Relaxed surfaces of DyCu3Mn4O12 (Im-3)

Miller indices refer to the conventional cell with roughly a = 7.4 Å. A slab's termination, or an adsorbate's site, needn't be the most stable one. Unless it was free, the lattice is the bulk crystal's, which may come from another functional.

A (100) slab (6 Cu, 2 Dy, 8 Mn and 24 O atoms, net moment 20 μB), relaxed in RPBE with the first 18 atoms held:
40
Lattice="7.3613 0 0 0 7.3613 0 0 0 21.3965" pbc="T T F"
O 3.681 2.376 9.165
O 3.681 4.985 9.165
Mn 1.84 1.84 9.51
Mn 5.521 1.84 9.51
Mn 1.84 5.521 9.51
Mn 5.521 5.521 9.51
O 0 1.305 9.856
O 0 6.056 9.856
O 1.495 3.681 10.046
O 5.866 3.681 10.046
Cu 0 0 11.351
Cu 3.681 0 11.351
O 2.376 1.495 11.351
O 4.985 1.495 11.351
Cu 0 3.681 11.351
Dy 3.681 3.681 11.351
O 2.376 5.866 11.351
O 4.985 5.866 11.351
O 1.425 2.277 7.689
Cu 7.314 3.681 7.692
O 1.425 5.084 7.689
O 6.091 2.098 7.76
O 6.091 5.263 7.76
Cu 3.666 0 7.898
Dy 7.288 0 7.914
Cu 2.878 3.681 7.889
O 2.025 0 8.837
O 5.255 0 8.932
O 0.001 1.423 12.746
O 0.001 5.938 12.746
O 1.523 3.681 12.752
O 5.842 3.681 12.754
Mn 1.868 1.722 13.114
Mn 5.45 1.732 13.101
Mn 1.868 5.639 13.114
Mn 5.45 5.63 13.101
O 3.691 2.255 13.477
O 3.691 5.106 13.477
O 2.082 0 13.735
O 5.277 0 13.71

A (100) slab (6 Cu, 2 Dy, 8 Mn and 24 O atoms, net moment 20 μB), relaxed in RPBE with the first 20 atoms held:
40
Lattice="7.3613 0 0 0 7.3613 0 0 0 21.3965" pbc="T T F"
O 1.425 2.277 6.439
Cu 7.314 3.681 6.442
O 1.425 5.084 6.439
O 6.091 2.098 6.51
O 6.091 5.263 6.51
Cu 3.666 0 6.648
Cu 2.878 3.681 6.639
Dy 7.288 0 6.664
O 2.025 0 7.587
O 5.255 0 7.682
O 3.681 2.376 7.915
O 3.681 4.985 7.915
Mn 1.84 1.84 8.26
Mn 5.521 1.84 8.26
Mn 1.84 5.521 8.26
Mn 5.521 5.521 8.26
O 0 1.305 8.606
O 0 6.056 8.606
O 1.495 3.681 8.796
O 5.866 3.681 8.796
Cu 3.655 0 10.079
O 2.36 1.443 10.062
O 4.956 1.447 10.107
O 2.36 5.918 10.062
O 4.956 5.915 10.107
Cu 0 0 10.18
Cu 7.354 3.681 10.235
Dy 3.655 3.681 10.315
O 7.33 1.44 11.52
O 1.537 3.681 11.54
O 5.8 3.681 11.543
O 7.33 5.921 11.52
Mn 1.855 1.701 11.897
Mn 5.443 1.704 11.856
Mn 1.855 5.66 11.897
Mn 5.443 5.658 11.856
O 3.671 2.236 12.236
O 3.671 5.125 12.236
O 5.258 0 12.491
O 2.033 0 12.556

A (100) slab with Cl added as an adsorbate (1 Cl, 6 Cu, 2 Dy, 8 Mn and 24 O atoms, net moment 19 μB), relaxed in RPBE with the first 20 atoms held:
41
Lattice="7.3613 0 0 0 7.3613 0 0 0 21.3965" pbc="T T F"
O 2.082 0 6.412
O 5.277 0 6.436
O 3.691 2.255 6.669
O 3.691 5.106 6.669
Mn 1.868 1.722 7.032
Mn 5.45 1.732 7.045
Mn 1.868 5.639 7.032
Mn 5.45 5.63 7.045
O 0.001 1.423 7.401
O 1.523 3.681 7.395
O 5.842 3.681 7.393
O 0.001 5.938 7.401
Cu 0 0 8.796
Cu 3.681 0 8.796
O 2.376 1.495 8.796
O 4.985 1.495 8.796
Cu 0 3.681 8.796
Dy 3.681 3.681 8.796
O 2.376 5.866 8.796
O 4.985 5.866 8.796
O 1.518 3.681 10.023
O 5.864 3.681 10.147
O 7.349 1.29 10.345
O 7.349 6.071 10.345
Mn 1.774 1.836 10.643
Mn 1.774 5.525 10.643
Mn 5.546 1.894 10.824
Mn 5.546 5.467 10.824
O 3.702 2.339 11.007
O 3.702 5.022 11.007
O 2.104 0 11.234
O 5.214 0 11.449
Cu 2.903 3.681 12.207
Dy 0.058 0 12.384
O 1.428 2.31 12.401
O 1.428 5.051 12.401
O 6.14 2.148 12.504
Cu 7.36 3.681 12.516
O 6.14 5.214 12.504
Cu 3.637 0 12.627
Cl 2.25 0 14.371

A (100) slab (6 Cu, 2 Dy, 8 Mn and 24 O atoms, net moment 20 μB), relaxed in RPBE with the first 20 atoms held:
40
Lattice="7.3613 0 0 0 7.3613 0 0 0 21.3965" pbc="T T F"
O 2.082 0 6.412
O 5.277 0 6.436
O 3.691 2.255 6.669
O 3.691 5.106 6.669
Mn 1.868 1.722 7.032
Mn 5.45 1.732 7.045
Mn 1.868 5.639 7.032
Mn 5.45 5.63 7.045
O 0.001 1.423 7.401
O 1.523 3.681 7.395
O 5.842 3.681 7.393
O 0.001 5.938 7.401
Cu 0 0 8.796
Cu 3.681 0 8.796
O 2.376 1.495 8.796
O 4.985 1.495 8.796
Cu 0 3.681 8.796
Dy 3.681 3.681 8.796
O 2.376 5.866 8.796
O 4.985 5.866 8.796
O 1.512 3.681 10.051
O 5.866 3.681 10.121
O 0.002 1.318 10.315
O 0.002 6.044 10.315
Mn 1.784 1.86 10.66
Mn 1.784 5.501 10.66
Mn 5.569 1.919 10.771
Mn 5.569 5.442 10.771
O 3.703 2.338 11.013
O 3.703 5.023 11.013
O 1.988 0 11.32
O 5.334 0 11.312
Cu 3.662 0 12.142
Cu 2.917 3.681 12.24
Dy 7.319 0 12.294
O 6.139 2.145 12.484
O 1.441 2.286 12.479
Cu 0.012 3.681 12.549
O 1.441 5.075 12.479
O 6.139 5.216 12.484
